Relaxed crystal structures

CoMnO4 (Pmc21), relaxed in r2SCAN+U+rVV10:
{"group": "Pmc2_1", "cell": {"a": 2.845, "b": 4.896, "c": 8.76}, "sites": [["Co", "2a", 0, 0.1686, 0], ["Mn", "2b", 0.5, 0.3313, 0.5002], ["O", "2a", 0, 0.162, 0.3923], ["O", "2a", 0, 0.4992, 0.1081], ["O", "2b", 0.5, 0.0054, 0.107], ["O", "2b", 0.5, 0.3321, 0.8929]]}

Co2TiSi4O12 (P-1), relaxed in r2SCAN+U+rVV10:
{"group": "P-1", "cell": {"a": 5.282, "b": 5.284, "c": 9.575, "alpha": 86.29, "beta": 102.84, "gamma": 120.14}, "sites": [["Ti", "1a", 0, 0, 0], ["Co", "2i", 0.343, 0.6571, -0.0001], ["Si", "2i", 0.8211, 0.0495, 0.2983], ["Si", "2i", 0.153, 0.7177, 0.2979], ["O", "2i", 0.0655, 0.6986, 0.1212], ["O", "2i", 0.3508, 0.3149, 0.1036], ["O", "2i", 0.7405, 0.0231, 0.1214], ["O", "2i", 1.0171, 0.8933, 0.3565], ["O", "2i", 0.512, 0.8849, 0.3531], ["O", "2i", 1.0072, 0.3898, 0.3527]]}

CoCrO4 (R-3), relaxed in r2SCAN+U+rVV10:
{"group": "R-3", "cell": {"a": 5.633, "c": 21.382}, "sites": [["Co", "6c", 0, 0, 0.4155], ["Cr", "6c", 0, 0, 0.2494], ["O", "6c", 0, 0, 0.3259], ["O", "18f", 0.5946, 0.5663, 0.109]]}

CoCrO4 (P622), relaxed in r2SCAN+U+rVV10:
{"group": "P622", "cell": {"a": 15.53, "c": 7.728}, "sites": [["Co", "12n", 0.4546, 0.1205, 0.2303], ["Cr", "12n", 0.3313, 0.8783, 0.2297], ["O", "12n", 0.3564, 0.989, 0.2971], ["O", "12n", 0.5829, 0.1455, 0.3011], ["O", "12n", 0.4279, 0.2219, 0.3035], ["O", "12n", 0.4555, 0.1232, 0.9816]]}

Co4Cr5O19 (P-1), relaxed in r2SCAN+U+rVV10:
{"group": "P-1", "cell": {"a": 11.243, "b": 10.804, "c": 11.26, "alpha": 105.6, "beta": 64.39, "gamma": 117.88}, "sites": [["Co", "2i", 0.3331, 0.0959, 0.1618], ["Co", "2i", 0.8505, 0.6136, 0.1564], ["Co", "2i", 0.3468, 0.6119, 0.1768], ["Co", "2i", 0.7846, 0.1281, 0.3044], ["Cr", "2i", 0.5295, 0.938, 0.161], ["Cr", "2i", 0.0212, 0.4346, 0.1749], ["Cr", "2i", 0.5235, 0.4405, 0.1742], ["Cr", "2i", -0.027, 0.955, 0.2494], ["Cr", "2i", 0.8447, 0.0786, 0.5482], ["O", "2i", 0.3777, 0.1239, 0.9784], ["O", "2i", 0.9157, 0.6393, 0.9725], ["O", "2i", 0.4127, 0.5771, 0.9871], ["O", "2i", 0.4977, 0.0565, 0.1301], ["O", "2i", 0.99, 0.5623, 0.1592], ["O", "2i", 0.4636, 0.566, 0.2254], ["O", "2i", 0.9369, 0.0586, 0.201], ["O", "2i", 0.854, 0.7942, 0.2445], ["O", "2i", 0.8706, 0.318, 0.2658], ["O", "2i", 0.3766, 0.806, 0.2281], ["O", "2i", 0.3906, 0.2931, 0.2309], ["O", "2i", 0.1344, -0.0352, 0.1628], ["O", "2i", 0.6194, 0.008, 0.2626], ["O", "2i", 0.1434, 0.4989, 0.2434], ["O", "2i", 0.6557, 0.4828, 0.2263], ["O", "2i", 0.7619, 0.1128, 0.4796], ["O", "2i", 0.9644, 0.0155, 0.4084], ["O", "2i", 0.9383, 0.2138, 0.615], ["O", "2i", 0.7363, -0.0432, 0.649]]}

Co8CrTi4Si16O51 (P1), relaxed in r2SCAN+U+rVV10:
{"group": "P1", "cell": {"a": 10.588, "b": 10.568, "c": 11.888, "alpha": 85.6, "beta": 85.4, "gamma": 120.18}, "sites": [["Ti", "1a", -0.0018, -0.0026, -0.0047], ["Ti", "1a", 0.4995, 0.0049, -0.0063], ["Ti", "1a", -0.001, 0.5035, -0.0029], ["Ti", "1a", 0.5228, 0.4902, 1.0029], ["Co", "1a", 0.149, 0.3152, 0.0057], ["Co", "1a", 0.6743, 0.3235, 0.0024], ["Co", "1a", 0.1737, 0.8317, -0.0034], ["Co", "1a", 0.6674, 0.8285, -0.0069], ["Co", "1a", 0.3285, 0.1791, 0.0098], ["Co", "1a", 0.8275, 0.169, -0.0071], ["Co", "1a", 0.3301, 0.6768, -0.0218], ["Co", "1a", 0.8292, 0.6739, -0.0029], ["Si", "1a", 0.3, -0.0344, 0.2338], ["Si", "1a", 0.792, -0.039, 0.2302], ["Si", "1a", 0.2786, 0.447, 0.3144], ["Si", "1a", 0.7989, 0.4685, 0.2357], ["Si", "1a", -0.0425, 0.2953, 0.237], ["Si", "1a", 0.4501, 0.287, 0.3097], ["Si", "1a", -0.0344, 0.8026, 0.2333], ["Si", "1a", 0.4585, 0.7933, 0.225], ["Si", "1a", 0.1978, 0.5323, 0.759], ["Si", "1a", 0.7062, 0.54, 0.7553], ["Si", "1a", 0.2032, 1.0377, 0.7608], ["Si", "1a", 0.6982, 1.0341, 0.7562], ["Si", "1a", 0.5375, 0.2034, 0.758], ["Si", "1a", 1.0315, 0.1982, 0.7577], ["Si", "1a", 0.5333, 0.7006, 0.7617], ["Si", "1a", 1.0372, 0.7027, 0.7586], ["Cr", "1a", 0.4174, 0.42, 0.5093], ["O", "1a", -0.0132, 0.3281, 0.0968], ["O", "1a", 0.5025, 0.3245, 0.0781], ["O", "1a", -0.0115, 0.8244, 0.0924], ["O", "1a", 0.4811, 0.8225, 0.0856], ["O", "1a", 0.326, -0.0087, 0.0935], ["O", "1a", 0.822, -0.0142, 0.0899], ["O", "1a", 0.8279, 0.4922, 0.0953], ["O", "1a", 0.1273, 0.1318, 0.0835], ["O", "1a", 0.6373, 0.1285, 0.0801], ["O", "1a", 0.1456, 0.6379, 0.0736], ["O", "1a", 0.635, 0.6418, 0.0816], ["O", "1a", 0.3678, 0.3719, 0.2615], ["O", "1a", 0.8706, 0.3745, 0.2823], ["O", "1a", 0.3693, 0.8679, 0.2764], ["O", "1a", 0.8722, 0.8758, 0.2772], ["O", "1a", 0.1133, 0.362, 0.2845], ["O", "1a", 0.6259, 0.38, 0.2794], ["O", "1a", 0.1248, 0.8789, 0.2765], ["O", "1a", 0.6166, 0.8625, 0.2707], ["O", "1a", 0.3766, 0.1205, 0.283], ["O", "1a", 0.8599, 0.1195, 0.2758], ["O", "1a", 0.3619, 0.6174, 0.2616], ["O", "1a", 0.8765, 0.6282, 0.2788], ["O", "1a", 0.5146, 0.1775, 0.8979], ["O", "1a", 1.0092, 0.1724, 0.8984], ["O", "1a", 0.512, 0.6789, 0.9012], ["O", "1a", 1.012, 0.6753, 0.8995], ["O", "1a", 0.1689, 0.5103, 0.8991], ["O", "1a", 0.6855, 0.5177, 0.8955], ["O", "1a", 0.1784, 1.0203, 0.9014], ["O", "1a", 0.6726, 1.0134, 0.8964], ["O", "1a", 0.3466, 0.3851, 0.9482], ["O", "1a", 0.8638, 0.3604, 0.9168], ["O", "1a", 0.3616, 0.8688, 0.9093], ["O", "1a", 0.8627, 0.8612, 0.9135], ["O", "1a", 0.123, 0.1228, 0.7134], ["O", "1a", 0.6274, 0.1287, 0.7091], ["O", "1a", 0.1262, 0.6262, 0.712], ["O", "1a", 0.6287, 0.63, 0.7149], ["O", "1a", 0.3774, 0.1294, 0.7161], ["O", "1a", 0.8734, 0.1228, 0.713], ["O", "1a", 0.3733, 0.6243, 0.7181], ["O", "1a", 0.8805, 0.6323, 0.711], ["O", "1a", 0.1206, 0.3732, 0.715], ["O", "1a", 0.6314, 0.3789, 0.714], ["O", "1a", 0.1311, 0.8779, 0.7181], ["O", "1a", 0.622, 0.8747, 0.7127], ["O", "1a", 0.2745, 0.4309, 0.453], ["O", "1a", 0.4176, 0.2747, 0.4505], ["O", "1a", 0.3888, 0.3895, 0.6418], ["O", "1a", 0.568, 0.5665, 0.4671]]}

Co9Ti3Si16B2O50 (P1), relaxed in r2SCAN+U+rVV10:
{"group": "P1", "cell": {"a": 10.55, "b": 10.55, "c": 13.683, "alpha": 94.52, "beta": 79.84, "gamma": 119.89}, "sites": [["Ti", "1a", -0.0044, -0.0066, -0.0014], ["Ti", "1a", 0.5012, -0.0012, 0.0001], ["Ti", "1a", 0.0013, 0.5011, -0.0001], ["Co", "1a", 0.5172, 0.516, 0.9998], ["Co", "1a", 0.1619, 0.3156, 0.0114], ["Co", "1a", 0.6834, 0.3267, 0.9845], ["Co", "1a", 0.1704, 0.8288, 0.0007], ["Co", "1a", 0.6695, 0.8243, 0.0025], ["Co", "1a", 0.3234, 0.1671, -0.0003], ["Co", "1a", 0.8296, 0.1698, 0.0012], ["Co", "1a", 0.3305, 0.6778, 0.9857], ["Co", "1a", 0.8247, 0.6692, 0.0011], ["Si", "1a", 0.2882, 0.003, 0.2063], ["Si", "1a", 0.789, 0.0002, 0.2057], ["Si", "1a", 0.275, 0.5007, 0.2755], ["Si", "1a", 0.7873, 0.4989, 0.2035], ["Si", "1a", 0.9548, 0.3355, 0.2096], ["Si", "1a", 0.4355, 0.3389, 0.2704], ["Si", "1a", 0.954, 0.8329, 0.2053], ["Si", "1a", 0.4544, 0.8364, 0.2054], ["Si", "1a", 0.2089, 0.4927, 0.7947], ["Si", "1a", 0.7107, 0.4954, 0.7962], ["Si", "1a", 0.2063, 0.9933, 0.7933], ["Si", "1a", 0.7062, 0.9955, 0.7937], ["Si", "1a", 0.5399, 0.1624, 0.7929], ["Si", "1a", 0.0401, 0.1597, 0.7949], ["Si", "1a", 0.5419, 0.6641, 0.7972], ["Si", "1a", 0.0428, 0.6595, 0.7931], ["B", "1a", 0.3311, 0.4281, 0.44], ["B", "1a", 0.375, 0.3776, 0.5931], ["O", "1a", 0.9897, 0.3434, 0.0874], ["O", "1a", 0.9831, 0.8356, 0.0832], ["O", "1a", 0.4805, 0.8419, 0.0835], ["O", "1a", 0.3216, 0.0058, 0.0843], ["O", "1a", 0.8191, 0.0024, 0.0836], ["O", "1a", 0.825, 0.4989, 0.082], ["O", "1a", 0.1254, 0.1387, 0.0777], ["O", "1a", 0.6356, 0.1592, 0.0672], ["O", "1a", 0.1453, 0.6504, 0.0678], ["O", "1a", 0.6479, 0.6636, 0.0774], ["O", "1a", 0.3632, 0.4177, 0.22], ["O", "1a", 0.8569, 0.4136, 0.2476], ["O", "1a", 0.3641, 0.9213, 0.2468], ["O", "1a", 0.861, 0.915, 0.2464], ["O", "1a", 0.1088, 0.4188, 0.2524], ["O", "1a", 0.6104, 0.4147, 0.2349], ["O", "1a", 0.112, 0.9144, 0.2441], ["O", "1a", 0.6124, 0.9165, 0.2438], ["O", "1a", 0.3578, 0.1685, 0.2451], ["O", "1a", 0.863, 0.1665, 0.245], ["O", "1a", 0.359, 0.6684, 0.2414], ["O", "1a", 0.8606, 0.6647, 0.2432], ["O", "1a", 0.5137, 0.1618, 0.916], ["O", "1a", 0.0158, 0.1586, 0.9172], ["O", "1a", 0.5099, 0.6693, 0.9187], ["O", "1a", 0.0164, 0.657, 0.9157], ["O", "1a", 0.1807, 0.494, 0.9169], ["O", "1a", 0.6886, 0.4911, 0.918], ["O", "1a", 0.1764, 0.9953, 0.9161], ["O", "1a", 0.6763, 0.9962, 0.9163], ["O", "1a", 0.3565, 0.3508, 0.9611], ["O", "1a", 0.8796, 0.3476, 0.9249], ["O", "1a", 0.3661, 0.8608, 0.9244], ["O", "1a", 0.8677, 0.8511, 0.9247], ["O", "1a", 0.1288, 0.0737, 0.7538], ["O", "1a", 0.6327, 0.0795, 0.7537], ["O", "1a", 0.1363, 0.5773, 0.7539], ["O", "1a", 0.6377, 0.5839, 0.7624], ["O", "1a", 0.3818, 0.0784, 0.7561], ["O", "1a", 0.8825, 0.0814, 0.7566], ["O", "1a", 0.3853, 0.5776, 0.7559], ["O", "1a", 0.8862, 0.5787, 0.7537], ["O", "1a", 0.1364, 0.3269, 0.7552], ["O", "1a", 0.6366, 0.3301, 0.7564], ["O", "1a", 0.1358, 0.8271, 0.7554], ["O", "1a", 0.6337, 0.8299, 0.7543], ["O", "1a", 0.2717, 0.4913, 0.3948], ["O", "1a", 0.4026, 0.3587, 0.3902], ["O", "1a", 0.3192, 0.4342, 0.5423], ["O", "1a", 0.4269, 0.326, 0.6394]]}

CoSi2O5 (C2/m), relaxed in r2SCAN+U+rVV10:
{"group": "C2/m", "cell": {"a": 8.99, "b": 5.416, "c": 9.949, "beta": 106.74}, "sites": [["Co", "4g", 0, 0.25, 0], ["Si", "4i", 0.1759, 0, 0.3003], ["Si", "4i", 0.5162, 0, 0.3007], ["O", "4i", 0.1148, 0, 0.1295], ["O", "4i", 0.4686, 0, 0.1298], ["O", "4i", 0.3631, 0, 0.3542], ["O", "8j", 0.1139, 0.2498, 0.3567]]}

Co9Ti3Si16B2O50 (P-1), relaxed in r2SCAN+U+rVV10:
{"group": "P-1", "cell": {"a": 10.63, "b": 10.63, "c": 9.622, "alpha": 86.87, "beta": 102.85, "gamma": 120.09}, "sites": [["Ti", "1a", 0, 0, 0], ["Ti", "1d", 0.5, 0, 0], ["Ti", "1c", 0, 0.5, 0], ["Co", "1e", 0.5, 0.5, 0], ["Co", "2i", 0.1654, 0.3295, 0.0068], ["Co", "2i", 0.67, 0.3302, 0.0003], ["Co", "2i", 0.1733, 0.8265, -0.0007], ["Co", "2i", 0.6698, 0.8353, -0.0072], ["Si", "2i", 0.4127, 0.0259, 0.2996], ["Si", "2i", 0.9124, 0.0304, 0.2969], ["Si", "2i", 0.4039, 0.5232, 0.2897], ["Si", "2i", 0.912, 0.528, 0.297], ["Si", "2i", 0.0757, 0.3626, 0.2995], ["Si", "2i", 0.5717, 0.3556, 0.2905], ["Si", "2i", 0.0806, 0.8638, 0.2974], ["Si", "2i", 0.577, 0.8618, 0.296], ["B", "2i", 0.7335, 0.6889, 0.2696], ["O", "2i", 0.0295, 0.351, 0.1229], ["O", "2i", 0.5256, 0.34, 0.1149], ["O", "2i", 0.036, 0.8524, 0.1205], ["O", "2i", 0.5373, 0.8539, 0.1199], ["O", "2i", 0.1768, 0.1615, 0.096], ["O", "2i", 0.674, 0.1594, 0.1017], ["O", "2i", 0.1768, 0.6573, 0.1012], ["O", "2i", 0.697, 0.6749, 0.13], ["O", "2i", 0.3713, 0.0094, 0.1235], ["O", "2i", 0.8713, 0.014, 0.1198], ["O", "2i", 0.3601, 0.5065, 0.1138], ["O", "2i", 0.8744, 0.5176, 0.1208], ["O", "2i", 0.0069, 0.449, 0.3582], ["O", "2i", 0.4975, 0.4402, 0.3438], ["O", "2i", 0.0155, 0.9572, 0.3507], ["O", "2i", 0.508, 0.9464, 0.3573], ["O", "2i", 0.2543, 0.4497, 0.3489], ["O", "2i", 0.7523, 0.4427, 0.3412], ["O", "2i", 0.2591, 0.9475, 0.3534], ["O", "2i", 0.7567, 0.9525, 0.3481], ["O", "2i", 0.0016, 0.1993, 0.3495], ["O", "2i", 0.5063, 0.1961, 0.3524], ["O", "2i", 0.0111, 0.6995, 0.3487], ["O", "2i", 0.499, 0.6953, 0.3404], ["O", "2i", 0.7695, 0.7044, 0.3994]]}

Co8AlTi3TcSi16O51 (P1), relaxed in r2SCAN+U+rVV10:
{"group": "P1", "cell": {"a": 10.555, "b": 10.536, "c": 12.497, "alpha": 83.34, "beta": 86.34, "gamma": 120.04}, "sites": [["Ti", "1a", -0.0035, -0.0044, 0.0003], ["Ti", "1a", 0.4993, 0.0025, -0.001], ["Ti", "1a", -0.0012, 0.5016, 0.0013], ["Al", "1a", 0.5209, 0.5049, 0.9922], ["Co", "1a", 0.158, 0.318, 0.0073], ["Co", "1a", 0.6747, 0.3293, -0.0005], ["Co", "1a", 0.172, 0.8308, 0], ["Co", "1a", 0.6669, 0.8239, 0.0006], ["Co", "1a", 0.3293, 0.1806, 0.0005], ["Co", "1a", 0.8277, 0.1694, -0.0004], ["Co", "1a", 0.3299, 0.6781, 0.9828], ["Co", "1a", 0.8236, 0.6702, 0.0044], ["Si", "1a", 0.299, 0.9605, 0.2241], ["Si", "1a", 0.7906, 0.9496, 0.2253], ["Si", "1a", 0.2787, 0.4347, 0.3049], ["Si", "1a", 0.7986, 0.4575, 0.2287], ["Si", "1a", -0.0418, 0.2843, 0.2307], ["Si", "1a", 0.4685, 0.2965, 0.2183], ["Si", "1a", -0.0356, 0.7913, 0.2277], ["Si", "1a", 0.4565, 0.786, 0.2213], ["Si", "1a", 0.1984, 0.5421, 0.7737], ["Si", "1a", 0.7027, 0.5455, 0.772], ["Si", "1a", 0.2011, 0.0455, 0.7747], ["Si", "1a", 0.6987, 0.0425, 0.7738], ["Si", "1a", 0.5358, 0.2114, 0.773], ["Si", "1a", 1.032, 0.2087, 0.7736], ["Si", "1a", 0.5328, 0.7073, 0.7761], ["Si", "1a", 1.0352, 0.7111, 0.7744], ["Tc", "1a", 0.4279, 0.4112, 0.5071], ["O", "1a", -0.01, 0.3238, 0.0967], ["O", "1a", 0.4987, 0.3278, 0.0856], ["O", "1a", -0.0141, 0.819, 0.0934], ["O", "1a", 0.4799, 0.8188, 0.0876], ["O", "1a", 0.3237, 0.9871, 0.09], ["O", "1a", 0.8202, 0.9805, 0.0914], ["O", "1a", 0.8287, 0.4861, 0.0944], ["O", "1a", 0.1288, 0.1283, 0.0823], ["O", "1a", 0.6363, 0.1323, 0.0784], ["O", "1a", 0.1466, 0.6354, 0.0734], ["O", "1a", 0.6311, 0.6313, 0.0751], ["O", "1a", 0.372, 0.3683, 0.254], ["O", "1a", 0.8684, 0.3596, 0.2739], ["O", "1a", 0.3717, 0.8647, 0.2675], ["O", "1a", 0.8686, 0.8601, 0.2708], ["O", "1a", 0.1125, 0.3485, 0.2788], ["O", "1a", 0.623, 0.3701, 0.2671], ["O", "1a", 0.1242, 0.8686, 0.2681], ["O", "1a", 0.6147, 0.851, 0.2644], ["O", "1a", 0.3757, 0.1197, 0.2632], ["O", "1a", 0.8603, 0.1066, 0.2682], ["O", "1a", 0.3565, 0.609, 0.2599], ["O", "1a", 0.8778, 0.6144, 0.2709], ["O", "1a", 0.5136, 0.1834, 0.907], ["O", "1a", 1.0103, 0.178, 0.9077], ["O", "1a", 0.5095, 0.6733, 0.9103], ["O", "1a", 1.011, 0.6789, 0.9087], ["O", "1a", 0.1716, 0.514, 0.9077], ["O", "1a", 0.6745, 0.5143, 0.9058], ["O", "1a", 0.176, 0.0207, 0.9088], ["O", "1a", 0.6734, 0.0161, 0.9077], ["O", "1a", 0.355, 0.3805, 0.9489], ["O", "1a", 0.8666, 0.3652, 0.9226], ["O", "1a", 0.3641, 0.8748, 0.9158], ["O", "1a", 0.8639, 0.8669, 0.9199], ["O", "1a", 0.124, 0.1362, 0.7292], ["O", "1a", 0.6254, 0.1369, 0.7286], ["O", "1a", 0.1258, 0.6377, 0.7296], ["O", "1a", 0.6269, 0.6383, 0.7296], ["O", "1a", 0.3759, 0.1398, 0.7331], ["O", "1a", 0.8737, 0.1353, 0.7312], ["O", "1a", 0.374, 0.6372, 0.7338], ["O", "1a", 0.8776, 0.6401, 0.7307], ["O", "1a", 0.1223, 0.3857, 0.7308], ["O", "1a", 0.6302, 0.3885, 0.7289], ["O", "1a", 0.1284, 0.8881, 0.7333], ["O", "1a", 0.6235, 0.8844, 0.7334], ["O", "1a", 0.2774, 0.4107, 0.4372], ["O", "1a", 0.3928, 0.4138, 0.6391], ["O", "1a", 0.5911, 0.5627, 0.4522], ["O", "1a", 0.4339, 0.2574, 0.4938]]}

Co8AlTi3TcSi16O51 (P1), relaxed in r2SCAN+U+rVV10:
{"group": "P1", "cell": {"a": 10.533, "b": 10.548, "c": 13.72, "alpha": 87.23, "beta": 99.05, "gamma": 120.19}, "sites": [["Ti", "1a", -0.0025, -0.0016, -0.0014], ["Ti", "1a", 0.5007, -0.0008, 0.0022], ["Ti", "1a", -0.0002, 0.5003, 0.0001], ["Tc", "1a", 0.4991, 0.4771, 0.012], ["Co", "1a", 0.1732, 0.3325, 0.0022], ["Co", "1a", 0.6705, 0.3303, -0.0069], ["Co", "1a", 0.172, 0.8268, -0.0003], ["Co", "1a", 0.6659, 0.8285, -0.0053], ["Co", "1a", 0.3277, 0.1653, 0.0004], ["Co", "1a", 0.8294, 0.1729, -0.0004], ["Co", "1a", 0.3337, 0.6706, -0.0016], ["Co", "1a", 0.8256, 0.6673, -0.0072], ["Si", "1a", 0.3916, 0.0189, 0.2087], ["Si", "1a", 0.89, 0.0198, 0.2048], ["Si", "1a", 0.4084, 0.5225, 0.286], ["Si", "1a", 0.8848, 0.5156, 0.206], ["Si", "1a", 0.0585, 0.3558, 0.2065], ["Si", "1a", 0.5729, 0.3544, 0.2874], ["Si", "1a", 0.0539, 0.8508, 0.2043], ["Si", "1a", 0.5555, 0.8497, 0.2074], ["Si", "1a", 0.1126, 0.4802, 0.7937], ["Si", "1a", 0.5922, 0.4763, 0.7142], ["Si", "1a", 0.1083, 0.9777, 0.7938], ["Si", "1a", 0.6084, 0.9821, 0.7933], ["Si", "1a", 0.4432, 0.1498, 0.7938], ["Si", "1a", 0.9436, 0.1465, 0.7937], ["Si", "1a", 0.4487, 0.6485, 0.7927], ["Si", "1a", 0.9423, 0.6428, 0.7923], ["Al", "1a", 0.5367, 0.4532, 0.4739], ["O", "1a", 0.0274, 0.3492, 0.0847], ["O", "1a", 0.5142, 0.338, 0.0804], ["O", "1a", 0.022, 0.8449, 0.0823], ["O", "1a", 0.5268, 0.8479, 0.0857], ["O", "1a", 0.3648, 0.0106, 0.0867], ["O", "1a", 0.8612, 0.0089, 0.0828], ["O", "1a", 0.3667, 0.51, 0.0627], ["O", "1a", 0.8595, 0.5096, 0.084], ["O", "1a", 0.1709, 0.159, 0.0648], ["O", "1a", 0.6697, 0.1598, 0.0682], ["O", "1a", 0.1709, 0.6555, 0.0686], ["O", "1a", 0.6512, 0.651, 0.0706], ["O", "1a", 0.4798, 0.435, 0.2441], ["O", "1a", 0.9821, 0.4393, 0.2452], ["O", "1a", 0.4826, 0.9361, 0.2473], ["O", "1a", 0.984, 0.9401, 0.2443], ["O", "1a", 0.232, 0.4387, 0.2477], ["O", "1a", 0.7309, 0.4328, 0.2482], ["O", "1a", 0.2296, 0.9324, 0.2429], ["O", "1a", 0.7327, 0.936, 0.2443], ["O", "1a", 0.4799, 0.183, 0.2537], ["O", "1a", 0.9812, 0.1888, 0.2426], ["O", "1a", 0.4831, 0.6875, 0.2475], ["O", "1a", 0.9739, 0.6861, 0.2428], ["O", "1a", 0.4721, 0.1535, 0.9157], ["O", "1a", 0.9756, 0.1532, 0.9157], ["O", "1a", 0.4828, 0.6585, 0.9131], ["O", "1a", 0.9742, 0.6506, 0.9142], ["O", "1a", 0.1373, 0.487, 0.9153], ["O", "1a", 0.6353, 0.497, 0.9318], ["O", "1a", 0.1368, 0.987, 0.9158], ["O", "1a", 0.6371, 0.9913, 0.9152], ["O", "1a", 0.3409, 0.3521, 0.9197], ["O", "1a", 0.8342, 0.3447, 0.927], ["O", "1a", 0.3336, 0.8456, 0.9291], ["O", "1a", 0.8301, 0.8428, 0.9295], ["O", "1a", 0.0138, 0.0569, 0.7546], ["O", "1a", 0.5178, 0.065, 0.7541], ["O", "1a", 0.0184, 0.5593, 0.7531], ["O", "1a", 0.5193, 0.5671, 0.7455], ["O", "1a", 0.2665, 0.0629, 0.7555], ["O", "1a", 0.7678, 0.0652, 0.7557], ["O", "1a", 0.271, 0.5627, 0.7562], ["O", "1a", 0.7685, 0.561, 0.7531], ["O", "1a", 0.0227, 0.3109, 0.7548], ["O", "1a", 0.515, 0.3129, 0.7556], ["O", "1a", 0.019, 0.8092, 0.7552], ["O", "1a", 0.5184, 0.8143, 0.7534], ["O", "1a", 0.4411, 0.525, 0.4052], ["O", "1a", 0.5983, 0.3706, 0.4065], ["O", "1a", 0.5676, 0.4626, 0.5961]]}
